Relaxed structures: Pnma Sb2Se3(100) on Pbam PbZrO3(100)

2 cells of Sb2Se3(100) on 1 of PbZrO3(100), with [010] along [001]; the film is strained by +2.6% and +1.5% in the plane and −1.6% along its normal. The learned potential PET-MAD placed the film on the substrate, for up to three pairs of terminations. DFT then relaxed up to 6 Å on each side of the interface, with the rest of the substrate held and the rest of the film rigid, and the same atoms of each slab alone.

The strained slab of Pnma Sb2Se3(100) alone (32 Sb and 48 Se atoms), relaxed in r2SCAN+rVV10:
80
Lattice="8.193 0 0 0 11.8044 0 0 0 35.84" pbc="T T F"
Se 0.183 4.37 6.579
Se 4.279 4.37 6.579
Sb 2.228 2.667 7.381
Sb 6.325 2.667 7.381
Se 2.231 7.383 7.369
Se 6.327 7.383 7.369
Se 0.183 0.618 8.437
Se 4.28 0.618 8.437
Sb 0.182 6.193 8.609
Sb 4.278 6.193 8.609
Sb 2.232 10.147 9.41
Sb 6.328 10.147 9.41
Se 2.232 3.585 9.773
Se 6.329 3.585 9.773
Se 0.184 8.721 10.477
Se 4.281 8.721 10.477
Sb 0.172 1.688 10.784
Sb 4.269 1.688 10.784
Se 2.232 11.659 11.561
Se 6.328 11.659 11.561
Se 0.204 5.817 12.476
Se 4.301 5.817 12.476
Sb 2.252 7.595 13.245
Sb 6.348 7.595 13.245
Se 2.257 2.844 13.47
Se 6.354 2.844 13.47
Se 0.206 9.529 14.29
Se 4.303 9.529 14.29
Sb 0.209 4.198 14.59
Sb 4.306 4.198 14.59
Sb 2.252 0.096 15.308
Sb 6.349 0.096 15.308
Se 2.253 6.543 15.612
Se 6.35 6.543 15.612
Se 0.205 1.422 16.449
Se 4.302 1.422 16.449
Sb 0.209 8.49 16.667
Sb 4.305 8.49 16.667
Se 2.254 10.27 17.425
Se 6.35 10.27 17.425
Se 0.205 4.363 18.377
Se 4.301 4.363 18.377
Sb 2.251 2.586 19.149
Sb 6.348 2.586 19.149
Se 2.25 7.339 19.368
Se 6.347 7.339 19.368
Se 0.203 0.653 20.203
Se 4.299 0.653 20.203
Sb 0.202 5.987 20.488
Sb 4.298 5.987 20.488
Sb 2.254 10.089 21.224
Sb 6.35 10.089 21.224
Se 2.252 3.637 21.52
Se 6.349 3.637 21.52
Se 0.204 8.754 22.353
Se 4.301 8.754 22.353
Sb 0.2 1.695 22.573
Sb 4.296 1.695 22.573
Se 2.252 11.718 23.336
Se 6.349 11.718 23.336
Se 0.204 5.817 24.283
Se 4.301 5.817 24.283
Sb 2.242 7.62 25.084
Sb 6.338 7.62 25.084
Se 2.252 2.845 25.337
Se 6.349 2.845 25.337
Se 0.214 9.515 26.096
Se 4.311 9.515 26.096
Sb 0.203 4.269 26.416
Sb 4.3 4.269 26.416
Sb 2.255 0.323 27.262
Sb 6.352 0.323 27.262
Se 2.258 6.51 27.412
Se 6.355 6.51 27.412
Se 0.207 1.525 28.488
Se 4.303 1.525 28.488
Sb 0.208 8.587 28.482
Sb 4.304 8.587 28.482
Se 2.258 10.289 29.293
Se 6.354 10.289 29.293

The interface (84 O, 28 Pb, 32 Sb, 48 Se and 28 Zr atoms), relaxed in r2SCAN+rVV10:
220
Lattice="8.193 0 0 0 11.8044 0 0 0 60.48" pbc="T T F"
O 0.007 1.377 7.864
O 4.104 1.502 7.919
Zr 2.041 1.475 8.457
Zr 6.163 1.473 8.457
Pb 8.182 10.057 8.541
Pb 4.089 4.586 8.731
O 2.058 3.02 9.568
O 6.141 3.011 9.577
O 6.246 11.742 9.653
O 1.964 11.758 9.669
O 1.409 8.964 9.843
O 6.775 8.955 9.844
O 2.587 5.87 9.86
O 5.597 5.867 9.86
Pb 8.192 7.52 10.943
Pb 4.096 7.162 11.007
O 4.095 3.99 11.206
Zr 1.996 4.463 11.245
Zr 6.194 4.461 11.244
O 8.192 4.584 11.201
Zr 2.071 10.354 11.216
Zr 6.12 10.352 11.218
O 4.096 9.983 11.337
Pb 8.191 1.55 11.485
Pb 4.093 1.709 11.555
O 0 10.818 11.629
O 1.896 2.721 12.474
O 6.296 2.724 12.478
O 2.292 5.879 12.729
O 5.897 5.881 12.728
O 1.703 8.872 12.745
O 6.491 8.872 12.744
O 2.407 11.7 12.79
O 5.786 11.702 12.786
O 0 1.11 13.865
Pb 0 10.284 13.921
Pb 4.096 10.354 13.878
O 4.096 1.858 14.008
Zr 2.051 7.371 14.109
Zr 6.142 7.371 14.109
Zr 2.051 1.469 14.209
Zr 6.142 1.469 14.209
O 4.096 7.76 14.311
Pb 0 4.382 14.398
Pb 4.096 4.452 14.441
O 0 7.013 14.454
O 1.786 3.086 15.448
O 6.407 3.086 15.448
O 2.232 0 15.63
O 5.961 0 15.63
O 2.439 5.902 15.63
O 5.754 5.902 15.63
O 1.786 8.718 15.811
O 6.407 8.718 15.811
O 0 4.792 16.805
Pb 4.096 7.352 16.818
O 4.096 4.045 16.948
Pb 0 7.422 16.861
Zr 2.051 10.335 17.05
Zr 6.142 10.335 17.05
Zr 2.051 4.433 17.149
Zr 6.142 4.433 17.149
Pb 0 1.52 17.338
O 4.096 9.947 17.251
Pb 4.096 1.45 17.381
O 0 10.694 17.394
O 1.786 2.816 18.388
O 6.407 2.816 18.388
O 2.439 0 18.57
O 5.754 0 18.57
O 2.232 5.902 18.57
O 5.961 5.902 18.57
O 1.786 8.989 18.751
O 6.407 8.989 18.751
O 0 1.11 19.746
Pb 0 10.284 19.801
Pb 4.096 10.354 19.758
O 4.096 1.858 19.888
Zr 2.051 7.371 19.99
Zr 6.142 7.371 19.99
Zr 2.051 1.469 20.09
Zr 6.142 1.469 20.09
O 4.096 7.76 20.191
Pb 0 4.382 20.279
Pb 4.096 4.452 20.321
O 0 7.013 20.334
O 1.786 3.086 21.328
O 6.407 3.086 21.328
O 2.232 0 21.51
O 5.961 0 21.51
O 2.439 5.902 21.51
O 5.754 5.902 21.51
O 1.786 8.718 21.692
O 6.407 8.718 21.692
O 0 4.792 22.686
Pb 0 7.422 22.741
Pb 4.096 7.352 22.699
O 4.096 4.045 22.828
Zr 2.051 10.335 22.93
Zr 6.142 10.335 22.93
Zr 2.051 4.433 23.03
Zr 6.142 4.433 23.03
O 4.096 9.947 23.132
Pb 4.125 1.4 23.17
Pb 0.031 1.498 23.235
O 0 10.545 23.31
O 6.452 2.791 24.192
O 5.735 0.043 24.341
O 2.409 0.068 24.348
O 1.667 2.893 24.329
O 2.185 5.951 24.44
O 5.962 5.822 24.562
O 1.977 9.047 24.703
O 6.216 9.07 24.71
O 8.188 1.009 25.579
Pb 4.125 10.16 25.564
O 4.113 1.885 25.692
Pb 0.025 10.167 25.696
Zr 6.141 1.449 25.844
Zr 2.125 1.489 25.88
Zr 2.049 7.349 25.906
Zr 6.244 7.335 25.926
O 0.035 7.472 25.981
O 4.106 7.702 26.1
Pb 0.169 4.402 26.334
Pb 4.655 4.43 26.535
O 6.502 3.073 27.015
O 1.488 2.856 27.234
O 2.066 0.022 27.393
O 6.118 0.04 27.379
O 2.075 5.883 27.523
O 5.879 6.087 27.493
O 2.121 8.832 27.657
O 6.125 8.904 27.669
Pb 4.306 7.766 28.438
Pb 0.02 1.547 28.45
Zr 2.071 10.428 28.736
Zr 6.187 10.53 28.784
O 0.03 10.536 29.198
O 4.125 10.229 29.287
Sb 1.975 5.796 29.489
Se 3.945 3.946 29.573
Se 8.086 4.239 29.723
Sb 6.191 5.868 30.529
Se 6.005 0.966 30.792
Se 1.916 1.032 30.861
Se 7.98 7.722 31.612
Se 3.961 7.865 31.815
Sb 3.752 2.857 31.965
Sb 7.979 1.694 32.257
Sb 5.797 9.805 32.639
Sb 1.974 9.998 32.688
Se 2.001 4.731 32.757
Se 5.92 4.71 32.857
Se 3.921 11.312 33.83
Se 8.09 11.352 33.83
Sb 3.794 6.313 33.916
Sb 7.94 6.794 34.048
Se 1.807 8.389 34.767
Se 6.064 8.471 34.867
Se 4.038 2.56 35.746
Se 8.134 2.56 35.746
Sb 1.989 0.782 36.514
Sb 6.085 0.782 36.514
Se 1.995 5.533 36.739
Se 6.091 5.533 36.739
Se 4.04 10.652 37.56
Se 8.136 10.652 37.56
Sb 4.043 4.179 37.86
Sb 8.14 4.179 37.86
Sb 1.99 8.281 38.578
Sb 6.086 8.281 38.578
Se 1.991 1.835 38.882
Se 6.087 1.835 38.882
Se 4.039 6.955 39.718
Se 8.135 6.955 39.718
Sb 4.042 11.691 39.936
Sb 8.139 11.691 39.936
Se 1.991 9.911 40.694
Se 6.088 9.911 40.694
Se 4.039 4.014 41.647
Se 8.135 4.014 41.647
Sb 1.988 5.791 42.418
Sb 6.085 5.791 42.418
Se 1.988 1.038 42.637
Se 6.084 1.038 42.637
Se 4.037 7.724 43.472
Se 8.133 7.724 43.472
Sb 4.036 2.391 43.757
Sb 8.132 2.391 43.757
Sb 1.991 10.093 44.493
Sb 6.088 10.093 44.493
Se 1.99 4.74 44.79
Se 6.086 4.74 44.79
Se 4.038 11.428 45.622
Se 8.135 11.428 45.622
Sb 4.034 6.682 45.843
Sb 8.13 6.682 45.843
Se 1.99 8.464 46.605
Se 6.086 8.464 46.605
Se 4.038 2.56 47.553
Se 8.134 2.56 47.553
Sb 1.979 0.757 48.353
Sb 6.075 0.757 48.353
Se 1.99 5.532 48.607
Se 6.086 5.532 48.607
Se 4.048 10.667 49.365
Se 8.145 10.667 49.365
Sb 4.037 4.108 49.685
Sb 8.133 4.108 49.685
Sb 1.992 8.054 50.531
Sb 6.089 8.054 50.531
Se 1.996 1.867 50.681
Se 6.092 1.867 50.681
Se 4.04 6.852 51.757
Se 8.137 6.852 51.757
Sb 4.042 11.594 51.751
Sb 8.138 11.594 51.751
Se 1.995 9.893 52.562
Se 6.091 9.893 52.562
